Relaxed structures: amorphous Zr61Y24Hf15 oxide

A learned potential made each cell by melting and quenching, and DFT then relaxed it at 0 K.

A cell of the glass, with its volume free (Hf5O64Y8Zr21), relaxed in r2SCAN+rVV10:
98
Lattice="10.7663 0 0 0 10.7663 0 0 0 10.7663" pbc="T T T"
O 8.03 3.476 0.085
O 5.714 5.739 0.18
O 3.348 7.713 0.157
Zr 1.439 2.17 0.439
Zr 8.922 1.735 0.662
O 10.3 5.19 0.723
Zr 7.151 7.176 0.724
Y 3.449 5.535 0.797
O 9.045 8.239 0.76
O 4.557 2.403 1.098
Zr 0.128 7.127 1.068
O 2.055 3.791 1.337
O 0.769 9.04 1.36
Y 6.417 3.881 1.523
Y 2.948 9.503 1.468
O 9.656 0 1.706
O 10.562 2.398 1.71
O 2.192 0.937 1.959
O 7.548 1.813 2.087
O 1.663 6.319 2.096
O 7.367 5.793 2.218
O 4.678 10.648 2.406
O 7.017 8.361 2.479
Zr 0.35 4.352 2.659
Zr 8.891 9.259 2.706
O 4.181 5.22 2.923
O 4.022 8.182 2.943
Zr 3.993 1.692 2.954
O 9.714 7.271 3.07
O 5.685 2.876 3.363
Y 0.407 0.853 3.476
O 9.381 4.23 3.5
Zr 3.023 6.657 3.83
O 1.05 2.896 3.907
Hf 5.415 9.37 3.913
Zr 7.134 1.48 4.049
Zr 7.783 6.565 4.095
O 7.483 10.217 4.103
O 10.288 9.659 4.191
O 1.153 5.503 4.489
O 1.767 8.161 4.577
O 5.236 0.67 4.661
O 9.146 1.382 4.738
O 3.489 2.745 4.822
O 7.1 4.965 4.827
O 2.198 0.283 4.89
Hf 10.692 7.373 4.9
O 6.264 7.741 4.886
Y 5.117 4.32 4.979
O 4.06 6.263 5.492
Hf 1.607 3.731 5.64
Y 8.925 3.777 5.592
O 9.398 5.948 5.597
O 4.17 9.244 5.604
O 8.851 8.327 5.673
O 6.939 2.591 5.787
Zr 9.088 10.341 5.91
Zr 3.719 0.985 6.107
Zr 1.944 9.309 6.34
O 0.021 3.043 6.584
Zr 5.173 7.576 6.649
O 0.098 10.508 6.803
O 0.528 7.709 6.856
O 2.515 2.549 7.047
O 2.315 5.091 7.063
O 5.253 4.233 7.231
O 7.744 0.475 7.265
O 6.914 6.586 7.281
O 2.638 0.007 7.534
Y 9.012 7.051 7.624
O 4.764 1.65 7.811
Zr 6.664 2.351 7.777
O 2.914 8.12 7.834
O 5.675 9.235 7.886
Y 0.89 1.418 8.058
O 7.946 3.938 8.139
Hf 3.506 3.864 8.285
O 10.509 5.535 8.373
Zr 1.564 6.527 8.374
O 4.784 6.65 8.58
O 9.001 8.994 8.644
Hf 6.303 5.355 8.86
Zr 7.296 10.02 8.958
Zr 4.331 8.577 9.428
O 5.293 3.561 9.547
O 6.544 1.107 9.599
O 2.743 2.356 9.586
O 2.575 5.173 9.576
Zr 9.472 4.459 9.732
O 8.055 6.164 9.75
O 10.545 2.696 9.838
O 0.488 7.679 9.877
O 8.833 0.233 10.083
O 0.896 0.287 10.069
Zr 4.615 1.487 10.064
O 6.285 8.683 10.34
O 3.903 10.381 10.35
Zr 10.339 9.632 10.356

A cell of the glass, with its volume free (Hf5O64Y8Zr21), relaxed in r2SCAN+rVV10:
98
Lattice="10.8474 0 0 0 10.8474 0 0 0 10.8474" pbc="T T T"
O 0.468 4.502 0.03
Zr 3.071 0.295 0.09
O 7.729 2.231 0.175
Zr 0.071 8.373 0.193
O 9.336 9.774 0.466
O 4.103 5.295 0.572
O 6.86 7.675 0.641
O 10.586 1.572 0.686
O 8.154 4.823 0.963
Zr 6.123 5.787 1.058
Hf 1.168 2.908 1.156
O 1.994 7.167 1.437
O 3.866 9.888 1.353
O 10.188 7.104 1.583
O 2.388 1.311 1.732
O 0.698 9.526 1.729
Zr 5.511 8.956 1.882
Y 7.06 2.625 2.228
Y 9.984 0.109 2.296
O 4.994 7.06 2.298
Hf 9.516 5.365 2.489
O 5.585 0.993 2.614
O 10.713 3.668 2.622
O 5.768 4.447 2.55
Y 3.236 5.792 2.648
O 2.462 3.694 2.764
Zr 0.9 8.052 3.067
O 7.214 9.285 3.1
O 8.108 1.018 3.414
O 8.043 6.392 3.444
Y 3.808 1.946 3.455
O 8.319 3.726 3.651
O 0.19 6.111 3.812
O 4.77 9.267 3.81
O 9.959 9.019 4.018
O 1.539 9.708 4.21
O 10.633 1.173 4.253
Zr 1.013 3.254 4.346
O 2.49 7.294 4.335
Zr 6.227 10.824 4.283
Y 6.652 4.938 4.63
Zr 8.114 8.074 4.67
O 5.428 3.003 4.772
Hf 8.867 2.086 4.988
O 2.305 1.957 5.059
Zr 3.292 9.386 5.14
O 4.343 0.398 5.289
O 2.071 4.621 5.403
O 10.336 3.498 5.634
O 6.86 9.428 5.65
Zr 1.057 6.244 5.652
Zr 10.818 10.148 5.671
O 7.121 1.154 5.857
O 6.938 6.804 5.891
O 9.709 6.426 6.069
O 7.825 3.588 6.195
O 9.161 8.877 6.431
O 9.482 0.699 6.513
O 1.824 10.554 6.515
O 1.033 8.1 6.608
Hf 5.923 2.697 6.713
O 5.647 4.747 6.925
Zr 2.698 1.5 7.038
O 3.733 8.793 7.048
Zr 9.384 4.601 7.05
Zr 7.821 10.41 7.161
O 4.169 2.66 7.678
O 0.354 5.54 7.712
Zr 6.381 6.339 7.808
Zr 10.224 7.644 7.816
O 5.966 0.226 7.995
O 1.091 2.154 8.012
O 10.703 9.787 8.078
O 7.047 8.589 8.312
Zr 1.911 9.446 8.339
O 8.195 5.584 8.428
O 3.325 0.182 8.583
Zr 4.955 9.28 8.591
O 6.779 2.781 8.688
O 9.687 3.403 8.793
O 2.771 5.049 8.939
O 4.938 7.176 8.924
Zr 1.074 4.025 9.067
O 8.303 0.035 9.17
O 1.111 7.703 9.321
Y 10.395 0.869 9.384
Y 4.307 3.682 9.701
O 9.398 7.719 9.67
Zr 6.498 1.069 9.844
Hf 8.031 3.966 9.912
O 3.398 8.987 9.86
O 6.233 4.952 9.998
O 1.226 10.435 10.111
Y 3.045 6.82 10.198
O 2.288 2.704 10.288
Zr 7.858 8.917 10.251
O 4.757 1.656 10.639
O 6.057 9.979 10.564

A cell of the glass, with its volume free (Hf5O64Y8Zr21), relaxed in r2SCAN+rVV10:
98
Lattice="10.6448 0 0 0 10.6448 0 0 0 10.6448" pbc="T T T"
O 8.218 9.357 0.041
O 5.63 0.205 0.129
O 10.639 1.127 0.231
O 7.849 6.434 0.17
O 8.134 1.288 0.266
O 8.651 3.886 0.445
Y 1.727 10.485 0.41
O 0.495 3.614 0.78
Y 4.13 3.09 0.923
Y 9.492 7.76 0.92
Zr 4.432 7.243 0.951
O 3.337 9.056 0.971
O 6.271 3.389 1.11
Zr 1.374 5.369 1.252
Hf 9.61 2.417 1.495
O 3.089 1.263 1.642
Hf 7.428 10.471 1.571
Zr 7.503 4.879 1.813
O 3.434 5.164 1.76
O 5.942 8.859 1.95
Zr 4.543 10.447 1.876
O 5.905 6.303 2.228
O 0.784 7.234 2.393
O 8.643 6.439 2.644
O 1.118 9.989 2.557
O 8.601 1.016 2.687
O 8.526 9.044 2.699
O 6.012 0.868 2.768
O 8.724 3.586 3.029
O 3.643 7.325 2.963
O 0.433 1.975 3.122
O 0.393 4.867 3.092
O 3.894 3.169 3.327
Hf 7.004 7.717 3.36
Zr 4.434 5.242 3.575
Zr 2.213 8.626 3.559
O 3.632 10.356 3.733
Zr 2.552 1.723 3.831
O 6.426 4.473 3.834
Y 10.058 10.596 3.894
Zr 10.236 6.529 3.995
Y 7.031 2.295 4.115
Zr 10.286 3.424 4.518
O 6.418 9.143 4.675
O 0.592 8.114 4.797
O 1.661 3.156 4.976
O 5.637 6.628 4.962
O 8.311 7.167 4.985
O 9.144 1.815 5.087
O 3.271 5.531 5.243
O 1.18 0.015 5.401
O 3.278 8.66 5.504
O 0.19 5.316 5.647
Zr 4.815 10.237 5.573
O 3.678 1.395 5.692
O 8.605 4.326 5.823
O 9.125 9.746 5.81
O 6.403 0.863 5.896
Zr 6.821 5.204 5.978
O 6.034 3.402 6.103
Zr 7.557 8.585 6.348
Zr 4.126 7.088 6.38
Zr 1.872 4.453 6.571
Zr 0.36 9.105 6.634
Y 8.524 1.158 7.016
O 5.522 8.737 7.046
Y 2.107 0.831 7.31
O 0.907 2.687 7.328
Zr 5.076 2.252 7.388
O 7.699 6.828 7.437
O 3.469 3.584 7.484
Y 9.49 5.337 7.642
O 5.318 5.825 7.607
O 2.707 6.322 7.678
O 10.407 7.416 7.654
O 4.398 0.252 7.799
O 10.402 0.049 7.87
O 1.875 9.057 8.009
O 7.78 9.796 8.131
O 6.724 1.453 8.45
O 0.81 4.893 8.44
O 7.545 4.591 8.621
O 9.301 2.306 8.845
Hf 5.889 10.013 8.925
Zr 3.808 5.008 9.035
Zr 1.285 7.323 9.058
Hf 6.689 6.482 9.233
O 5.118 3.204 9.329
O 2.107 1.368 9.424
Zr 0.775 2.874 9.42
Zr 9.433 10.619 9.67
Zr 7.246 2.947 9.838
O 5.574 8.167 9.769
O 2.581 3.967 10.231
O 0.201 9.078 10.204
O 2.83 6.67 10.318
O 5.224 5.632 10.359
O 0.199 6.359 10.544

A cell of the glass, with its volume free (Hf6O64Y8Zr20), relaxed in r2SCAN+rVV10:
98
Lattice="10.8723 0 0 0 10.8723 0 0 0 10.8723" pbc="T T T"
Zr 4.635 2.398 0.127
Zr 5.605 5.333 0.11
O 3.374 7.76 0.487
O 9.045 7.739 0.732
O 3.872 4.767 0.81
O 0.171 0.667 1.113
O 5.791 1.126 1.053
O 10.808 4.656 1.087
Zr 7.167 7.892 1.445
O 5.902 9.44 1.37
O 6.116 3.663 1.508
O 8.723 1.547 1.592
Hf 1.975 4.173 1.643
Zr 10.572 6.581 1.636
Zr 2.125 0.898 1.772
O 3.424 2.485 1.785
O 0.477 8.577 1.915
O 6.267 6.121 1.966
O 1.732 6.189 2.04
O 3.352 10.08 1.955
Zr 2.453 8.109 2.369
Zr 7.025 2.086 2.493
O 1.066 2.72 2.793
Zr 5.017 4.703 3.059
Zr 10.271 1.341 3.166
Zr 5.153 9.926 3.25
O 9.635 6.481 3.396
O 7.137 8.492 3.367
O 1.32 0.117 3.477
O 3.091 4.55 3.452
O 4.208 8.168 3.571
O 8.779 2.724 3.711
O 6.604 0.608 3.869
O 5.856 3.14 4.041
O 9.333 10.608 3.976
O 4.022 0.5 4.333
O 1.694 7.783 4.254
Y 10.46 8.512 4.348
O 5.321 5.941 4.563
Y 9.082 4.582 4.836
Y 1.861 3.485 4.884
Zr 6.67 7.39 5.024
O 0.454 1.774 5.205
O 5.936 9.382 5.295
Hf 7.79 10.421 5.294
Zr 2.121 0.299 5.393
O 0.261 4.772 5.408
Y 3.38 7.146 5.43
Hf 5.175 1.905 5.499
O 8.479 8.556 5.665
O 0.51 9.917 5.777
O 7.926 6.106 5.938
O 3.249 2.191 6.036
O 2.842 5.046 6.321
O 3.224 9.583 6.319
O 10.689 7.378 6.38
O 6.107 0.538 6.617
O 8.835 3.295 6.606
O 5.224 7.506 6.651
O 5.551 3.472 6.917
O 8.689 0.16 6.955
Y 10.241 1.749 7.098
Zr 0.887 5.718 7.063
Hf 4.989 9.657 7.184
O 1.646 0.427 7.531
Zr 8.934 7.319 7.476
O 2.093 7.435 7.469
Zr 0.936 9.154 7.562
Zr 3.937 4.169 7.865
O 7.129 8.727 7.949
O 0.847 3.199 8.086
O 10.124 5.67 8.244
Y 7.614 3.794 8.28
O 9.992 8.793 8.501
O 7.508 6.031 8.56
Hf 5.903 7.206 8.58
Zr 7.564 10.699 8.706
O 4.265 8.515 8.837
O 2.009 5.286 8.884
O 3.654 2.605 9.017
O 5.566 10.676 9.025
O 7.903 1.738 9.101
O 4.509 5.785 9.06
Zr 1.802 1.678 9.159
O 10.749 0.878 9.327
Zr 2.498 7.208 9.623
O 1.635 9.144 9.557
O 5.899 3.7 9.845
O 9.385 3.522 9.91
Zr 0.207 4.619 9.869
O 0.593 6.765 10.441
O 8.611 10.458 10.401
Hf 9.358 1.58 10.569
O 6.177 7.323 10.572
O 3.048 0.769 10.681
O 1.524 3.142 10.735
Y 10.526 9.293 10.689
Y 4.358 9.772 10.721

A cell of the glass, with its volume free (Hf5O64Y8Zr21), relaxed in r2SCAN+rVV10:
98
Lattice="10.6269 0 0 0 10.6269 0 0 0 10.6269" pbc="T T T"
Zr 0.479 4.882 0.089
O 10.369 1.131 0.216
O 3.997 8.095 0.232
Zr 9.311 10.071 0.169
O 7.282 10.225 0.213
O 9.389 3.563 0.262
O 9.582 6.217 0.457
Zr 5.81 8.751 0.807
O 7.415 7.572 0.882
O 1.55 8.589 0.883
Zr 5.501 4.228 1.302
Zr 6.48 1.158 1.501
O 0.94 3.439 1.568
Hf 2.977 6.988 1.625
Zr 9.659 2.203 1.823
O 4.831 2.356 1.907
O 1.125 5.985 1.862
O 9.875 8.974 1.878
O 4.021 5.325 2.049
O 8.486 0.524 2.075
Y 2.616 1.927 2.108
Zr 9.015 7.138 2.13
O 2.892 10.343 2.225
O 7.557 2.809 2.268
O 5.933 10.059 2.408
O 4.896 7.718 2.558
O 0.522 0.863 2.83
O 6.678 5.099 2.829
Hf 1.037 9.424 2.881
Zr 0.715 4.679 3.326
O 2.477 7.988 3.443
O 9.367 5.582 3.473
O 9.928 3.149 3.609
O 7.702 7.779 3.643
O 1.905 3.016 3.928
Zr 5.674 6.429 4.027
Y 4.227 9.401 3.953
Zr 7.994 3.957 4.071
O 0.095 7.833 4.065
Y 7.774 10.096 4.098
O 2.117 5.509 4.494
O 5.776 0.094 4.793
O 9.088 1.161 4.898
Zr 0.481 1.582 4.878
O 1.523 10.438 4.941
O 4.671 5.064 5.174
O 3.838 2.049 5.26
O 6.754 2.862 5.304
O 7.307 5.654 5.275
Zr 8.86 7.096 5.316
O 5.437 7.948 5.328
Zr 1.56 7.247 5.387
O 9.105 9.124 5.454
Zr 3.007 3.875 5.618
O 10.496 6.025 5.911
O 9.135 3.689 5.987
O 3.018 8.666 6.031
Hf 5.482 1.468 6.088
O 1.147 3.072 6.305
Zr 8.617 1.874 6.787
O 7.478 0.02 6.852
Y 6.141 4.636 6.892
O 10.584 0.654 7
O 2.139 5.534 7.122
O 0.539 8.442 7.097
Hf 1.853 10.038 7.097
Zr 0.029 4.511 7.289
O 8.298 7.555 7.255
Zr 9.189 9.399 7.437
O 4.129 3.545 7.496
Y 4.813 8.259 7.451
O 4.95 0.346 7.727
O 6.833 2.413 7.814
O 2.416 1.157 7.954
O 4.885 6.166 8.115
O 7.871 4.921 8.203
O 9.67 2.826 8.353
O 2.924 8.908 8.601
Hf 3.322 5.087 8.768
O 10.458 5.806 8.844
Zr 6.634 0.135 8.908
O 8.732 0.349 8.894
Zr 0.712 1.62 9.022
O 6.363 8.713 9.036
Y 4.076 1.993 9.249
O 1.441 3.66 9.153
Y 0.909 7.733 9.238
O 0.893 10.107 9.281
Y 8.016 6.757 9.423
O 9.444 8.505 9.46
Zr 7.863 3.457 9.55
O 6.489 2.018 10.243
O 4.217 3.963 10.218
O 2.243 6.127 10.202
O 4.81 0.008 10.471
Zr 2.805 9.901 10.51
O 2.407 1.348 10.567
O 6.859 4.875 10.574

A cell of the glass, with its volume free (Hf5O64Y8Zr21), relaxed in r2SCAN+rVV10:
98
Lattice="10.6462 0 0 0 10.6462 0 0 0 10.6462" pbc="T T T"
Zr 9.178 2.416 0.044
O 10.314 0.505 0.202
O 5.604 2 0.205
Y 0.794 5.059 0.302
Y 7.976 10.164 0.286
O 7.799 3.751 0.35
Zr 6.945 5.581 0.378
O 9.377 8.412 0.578
O 2.795 3.892 0.728
Zr 0.694 9.112 1.027
Y 1.527 1.849 1.087
O 3.31 0.546 1.155
O 5.969 9.94 1.247
O 5.337 4.303 1.267
O 8.022 1.432 1.436
O 9.23 5.888 1.353
O 10.36 3.231 1.601
Y 4.679 7.93 1.553
O 6.782 7.041 1.797
Hf 6.52 2.672 1.995
O 2.477 8.567 1.959
O 0.86 0.062 2.442
Zr 8.579 7.591 2.545
O 8.536 9.655 2.517
O 1.061 5.203 2.555
O 3.717 6.233 2.55
Hf 3.596 4.303 2.665
O 10.63 8.143 2.875
O 7.755 3.931 3.007
Zr 9.718 4.651 3.013
O 2.453 2.505 3.163
Y 3.065 10.432 3.168
O 5.699 1.284 3.265
Y 1.901 6.981 3.485
O 4.847 9.106 3.498
Zr 6.76 10.21 3.477
O 5.229 3.687 3.705
Hf 10.243 10.088 3.951
O 8.418 6.11 4.063
O 8.596 0.672 4.259
O 7.241 8.349 4.274
O 10.202 3.556 4.71
O 2.898 4.688 4.724
Zr 6.661 4.808 4.686
O 1.46 9.354 4.837
Zr 1.608 3.113 4.951
O 0.525 1.138 5.078
O 3.725 0.161 5.172
O 0.19 6.08 5.291
O 5.464 6.395 5.321
O 9.647 8.687 5.336
O 7.316 2.921 5.445
Y 5.147 1.89 5.456
O 2.872 7.312 5.467
Zr 9.183 1.985 5.622
O 6.346 10.555 5.648
Y 4.841 8.636 5.677
Zr 8.112 7.439 5.845
Hf 0.798 7.763 6.17
O 2.874 2.212 6.319
Zr 2.107 0.092 6.369
O 5.329 4.126 6.402
O 7.899 5.383 6.497
Zr 3.757 5.635 6.51
O 1.078 4.007 6.856
O 9.14 0.449 6.951
Hf 10.011 5.061 7.059
O 6.8 8.418 7.126
O 9.675 7.134 7.347
O 9.044 3.255 7.412
O 0.87 9.293 7.529
O 3.452 9.641 7.493
O 6.225 1.707 7.6
Zr 6.992 3.584 7.565
Zr 7.283 10.561 7.552
O 1.763 6.764 7.705
O 4.401 7.181 7.739
O 1.049 1.187 7.782
Zr 2.02 2.887 8.271
O 3.399 4.429 8.422
Zr 10.361 0.048 8.765
Zr 2.463 8.352 8.781
O 8.944 9.243 8.849
Zr 5.754 7.854 9.006
O 10.034 5.31 9.113
O 6.162 4.417 9.185
O 8.44 1.133 9.276
O 6.275 9.922 9.262
O 3.482 1.876 9.405
Zr 9.585 7.314 9.441
O 7.581 6.912 9.573
O 0.66 2.961 9.844
O 1.459 9.798 9.885
Zr 4.488 3.638 10.066
O 4.091 8.811 10.068
Zr 4.626 0.285 10.381
O 5.176 6.522 10.435
O 0.943 7.276 10.373
